Relaxed structures: P63/mmc InSe(0001) on P-3m1 La2O3(0001)

7 cells of InSe(0001) on 7 of La2O3(0001), with [5-1-40] along [5-4-10]; the film is strained by −2.5% and −2.5% in the plane and +1.7% along its normal. The learned potential PET-MAD placed the film on the substrate, for up to three pairs of terminations. DFT then relaxed up to 6 Å on each side of the interface, with the rest of the substrate held and the rest of the film rigid, and the same atoms of each slab alone.

The interface (42 In, 42 La, 63 O and 42 Se atoms), relaxed in r2SCAN+rVV10:
189
Lattice="-1.9621 10.1951 0 -7.8482 -6.7967 0 0 0 56" pbc="T T F"
O -7.849 -4.535 7.035
O -5.888 -1.136 7.035
O -1.963 -1.136 7.035
O -7.849 2.262 7.035
O -3.925 2.262 7.035
O -5.887 5.66 7.035
O -1.963 5.66 7.035
La -7.851 -2.271 7.663
La -3.927 -2.271 7.663
La -5.889 1.127 7.663
La -1.965 1.127 7.663
La -7.851 4.525 7.663
La -3.927 4.525 7.663
La -1.965 7.924 7.663
O -7.846 -6.79 9.198
O -5.883 -3.392 9.198
O -7.846 0.007 9.198
O -3.921 0.007 9.198
O -5.883 3.405 9.198
O -1.959 3.405 9.198
O -3.921 6.803 9.198
La -7.851 -4.533 10.692
La -5.889 -1.135 10.692
La -1.965 -1.135 10.692
La -7.851 2.263 10.692
La -3.927 2.263 10.692
La -5.889 5.662 10.692
La -1.965 5.662 10.692
O -7.846 -2.265 11.365
O -3.922 -2.265 11.365
O -5.884 1.134 11.365
O -1.96 1.134 11.365
O -7.846 4.532 11.365
O -3.922 4.532 11.365
O -1.96 7.93 11.365
O -7.848 -4.531 13.131
O -5.886 -1.133 13.131
O -1.962 -1.133 13.131
O -7.848 2.266 13.131
O -3.924 2.266 13.131
O -5.886 5.664 13.131
O -1.962 5.664 13.131
La -7.848 -2.266 13.789
La -3.924 -2.266 13.789
La -5.886 1.133 13.789
La -1.962 1.133 13.789
La -7.848 4.531 13.789
La -3.924 4.531 13.789
La -1.962 7.929 13.789
O -5.886 -3.398 15.28
O -7.848 0 15.28
O -3.924 0 15.28
O 0 0 15.28
O -5.886 3.398 15.28
O -1.962 3.398 15.28
O -3.924 6.797 15.28
La -7.848 -4.531 16.771
La -5.886 -1.133 16.771
La -1.962 -1.133 16.771
La -7.848 2.266 16.771
La -3.924 2.266 16.771
La -5.886 5.664 16.771
La -1.962 5.664 16.771
O -7.848 -2.266 17.429
O -3.924 -2.266 17.429
O -5.886 1.133 17.429
O -1.962 1.133 17.429
O -7.848 4.531 17.429
O -3.924 4.531 17.429
O -1.962 7.929 17.429
O -7.843 -4.534 19.237
O -5.889 -1.123 19.2
O -1.976 -1.138 19.2
O -7.849 2.278 19.22
O -3.912 2.258 19.198
O -5.892 5.656 19.225
O -1.958 5.666 19.2
La -7.845 -2.252 19.868
La -3.94 -2.262 19.868
La -5.878 1.142 19.867
La -1.966 1.116 19.87
La -7.845 4.53 19.884
La -3.914 4.521 19.865
La -1.972 7.931 19.866
O -5.873 -3.335 21.331
O -0.072 -0.053 21.335
O -5.816 3.357 21.338
O -7.869 0.036 21.36
O -3.939 -0.005 21.357
O -1.956 3.438 21.36
O -3.913 6.764 21.368
La -7.871 -4.5 22.812
La -7.864 2.218 22.836
La -5.86 5.674 22.83
La -5.864 -1.139 22.87
La -1.95 -1.112 22.87
La -3.957 2.275 22.876
La -1.978 5.661 22.866
O -7.859 4.521 23.275
O -7.831 -2.251 23.445
O -1.964 1.177 23.439
O -3.895 -2.281 23.466
O -5.91 1.119 23.486
O -3.932 4.526 23.494
O -1.986 7.926 23.486
Se -4.136 6.23 26.343
Se -5.266 -1.548 26.385
Se -1.6 -0.112 26.384
Se -8.312 0.871 26.361
Se -4.687 2.335 26.38
Se -1.066 3.769 26.364
Se -7.775 4.767 26.409
In -6.676 -3.32 27.71
In -3.007 -1.885 27.698
In -6.094 0.555 27.702
In -2.453 2.002 27.703
In -9.17 2.955 27.709
In -5.51 4.45 27.701
In -1.895 5.892 27.682
In -6.657 -3.329 30.485
In -3.016 -1.877 30.478
In -6.091 0.554 30.479
In -2.451 2.003 30.48
In -9.177 2.976 30.485
In -5.529 4.434 30.481
In -1.89 5.892 30.476
Se -5.253 -1.553 31.8
Se -1.609 -0.096 31.8
Se -8.336 0.874 31.8
Se -4.693 2.331 31.8
Se -1.049 3.787 31.8
Se -7.776 4.758 31.8
Se -4.132 6.215 31.8
Se -6.653 -3.333 34.963
Se -3.009 -1.877 34.963
Se -6.092 0.55 34.963
Se -2.448 2.007 34.963
Se -9.175 2.978 34.963
Se -5.532 4.434 34.963
Se -1.888 5.891 34.963
In -5.252 -1.553 36.287
In -1.608 -0.097 36.287
In -8.335 0.874 36.287
In -4.691 2.331 36.287
In -1.047 3.787 36.287
In -7.774 4.758 36.287
In -4.13 6.214 36.287
In -5.254 -1.552 39.074
In -1.61 -0.096 39.074
In -8.337 0.875 39.074
In -4.693 2.332 39.074
In -1.05 3.788 39.074
In -7.777 4.759 39.074
In -4.133 6.215 39.074
Se -6.655 -3.332 40.397
Se -3.011 -1.876 40.397
Se -6.094 0.552 40.397
Se -2.45 2.008 40.397
Se -9.178 2.979 40.397
Se -5.534 4.435 40.397
Se -1.89 5.892 40.397
Se -5.254 -1.551 43.561
Se -1.61 -0.094 43.561
Se -8.337 0.877 43.561
Se -4.693 2.333 43.561
Se -1.049 3.789 43.561
Se -7.776 4.76 43.561
Se -4.132 6.217 43.561
In -6.655 -3.331 44.884
In -3.011 -1.875 44.884
In -6.094 0.553 44.884
In -2.45 2.009 44.884
In -9.177 2.98 44.884
In -5.533 4.436 44.884
In -1.89 5.893 44.884
In -6.645 -3.332 47.669
In -3.001 -1.876 47.669
In -6.084 0.552 47.669
In -2.441 2.008 47.669
In -9.168 2.979 47.669
In -5.524 4.436 47.669
In -1.88 5.892 47.669
Se -5.243 -1.553 48.993
Se -1.599 -0.097 48.993
Se -8.326 0.874 48.993
Se -4.682 2.33 48.993
Se -1.038 3.787 48.993
Se -7.765 4.758 48.993
Se -4.122 6.214 48.993

The strained slab of P63/mmc InSe(0001) alone (42 In and 42 Se atoms), relaxed in r2SCAN+rVV10:
84
Lattice="-1.9621 10.1951 0 -7.8482 -6.7967 0 0 0 35.84" pbc="T T F"
Se -5.251 -1.551 6.609
Se -1.608 -0.095 6.609
Se -8.335 0.876 6.609
Se -4.692 2.333 6.61
Se -1.047 3.788 6.609
Se -7.774 4.76 6.61
Se -4.129 6.217 6.61
In -6.652 -3.331 7.934
In -3.01 -1.876 7.935
In -6.094 0.553 7.935
In -2.45 2.009 7.934
In -9.177 2.98 7.934
In -5.532 4.438 7.934
In -1.888 5.892 7.934
In -6.662 -3.331 10.718
In -3.018 -1.875 10.719
In -6.101 0.554 10.719
In -2.457 2.01 10.718
In -9.184 2.98 10.718
In -5.54 4.437 10.719
In -1.897 5.893 10.719
Se -5.261 -1.55 12.038
Se -1.617 -0.094 12.038
Se -8.344 0.877 12.038
Se -4.7 2.334 12.038
Se -1.056 3.79 12.038
Se -7.783 4.761 12.038
Se -4.14 6.217 12.038
Se -6.66 -3.331 15.201
Se -3.017 -1.874 15.201
Se -6.1 0.553 15.201
Se -2.456 2.01 15.201
Se -9.183 2.981 15.201
Se -5.539 4.437 15.201
Se -1.895 5.893 15.201
In -5.259 -1.551 16.525
In -1.616 -0.094 16.525
In -8.343 0.877 16.525
In -4.699 2.333 16.525
In -1.055 3.79 16.525
In -7.782 4.761 16.525
In -4.138 6.217 16.525
In -5.262 -1.549 19.312
In -1.618 -0.093 19.312
In -8.345 0.878 19.312
In -4.701 2.334 19.312
In -1.057 3.791 19.312
In -7.784 4.762 19.312
In -4.141 6.218 19.312
Se -6.662 -3.329 20.636
Se -3.019 -1.873 20.636
Se -6.102 0.554 20.636
Se -2.458 2.011 20.636
Se -9.185 2.982 20.636
Se -5.541 4.438 20.636
Se -1.898 5.895 20.636
Se -5.261 -1.548 23.799
Se -1.617 -0.092 23.799
Se -8.345 0.879 23.799
Se -4.701 2.336 23.799
Se -1.057 3.792 23.799
Se -7.784 4.763 23.799
Se -4.14 6.22 23.799
In -6.662 -3.329 25.122
In -3.018 -1.872 25.122
In -6.102 0.555 25.122
In -2.458 2.012 25.122
In -9.185 2.983 25.122
In -5.541 4.439 25.122
In -1.897 5.896 25.122
In -6.653 -3.329 27.907
In -3.009 -1.873 27.907
In -6.092 0.555 27.907
In -2.448 2.011 27.907
In -9.175 2.982 27.907
In -5.531 4.438 27.907
In -1.888 5.895 27.907
Se -5.25 -1.551 29.231
Se -1.607 -0.094 29.231
Se -8.334 0.877 29.231
Se -4.69 2.333 29.231
Se -1.046 3.789 29.231
Se -7.773 4.761 29.231
Se -4.129 6.217 29.231
